Crystal record: Zr4NiPdGe2Si2 (Cm)

Zr4NiPdGe2Si2 was derived from Zr2NiGeSi (C2/m; itself a constructed crystal) by replacing 50% of the Ni by Pt in an ordered pattern, then replacing Pt by Pd.

How was it computed?
The geometry is from r2SCAN (our DFT code, 500 eV cutoff) under symmetry constraints. Values from the hybrid HSE06 (our DFT code) and PBEsol (our DFT code) follow a separate relaxation.

Computing times, on virtual CPUs of a shared AMD EPYC server
Method | k-points | One run
r2SCAN (our DFT code) | 10×10×4 | 2.3 min on 2 CPUs
r2SCAN (VASP) | 10×10×4 | not given
PBEsol (our DFT code) | 10×10×4 | 2.5 min on 1 CPU
r2SCAN+rVV10 (our DFT code) | 10×10×4 | 78 s on 2 CPUs
HSE06 (our DFT code) | 10×10×4 | 99 s on 12 CPUs
One run is the wall time to compute the 10-atom cell from scratch, at fixed geometry with those k-points, plus any analysis of its bands, orbitals and charges, which differs between methods.

The properties listed below are for a state with no moment on Ni. HSE06 tends to make a metal's bands too wide and its moments too large, so a GGA is often nearer to measurement. The density of states is a broadened average over interpolated bands, and can be 20% or more from the value at the Fermi level itself.

What does the calculation predict?
Property | Method and value
Formation energy (eV/atom) | r2SCAN gives −0.930, HSE06 gives −0.991, PBEsol gives −0.962
Volume per atom (Å³) | r2SCAN gives 16.94, HSE06 gives 16.82, PBEsol gives 16.59
Density of states at E_F (states/eV per atom) | r2SCAN gives 0.46, HSE06 gives 0.37, PBEsol gives 0.50

It has no band gap in r2SCAN, and the states at the Fermi level are mainly Zr d. It has none in HSE06 either.

What is known of its stability?
At 0 K, the machine-learned potential PET-OMat-S finds no imaginary vibration in a supercell of 40 atoms.

Where are the atoms?
data_Zr4NiPdGe2Si2
_symmetry_space_group_name_H-M 'Cm'
_symmetry_Int_Tables_number 8
_cell_length_a 10.193
_cell_length_b 3.918
_cell_length_c 9.63
_cell_angle_alpha 90
_cell_angle_beta 118.25
_cell_angle_gamma 90
loop_
_atom_site_label
_atom_site_fract_x
_atom_site_fract_y
_atom_site_fract_z
Si1 0.3576 0 0.4268
Si2 0.6269 0 0.5602
Pd1 0.277 0 0.6317
Ni1 0.7234 0 0.3731
Ge1 0.4834 0 0.1221
Ge2 0.5287 0 0.8854
Zr1 0.993 0 0.3235
Zr2 0.0058 0 0.6757
Zr3 0.1934 0 0.1061
Zr4 0.8106 0 0.8954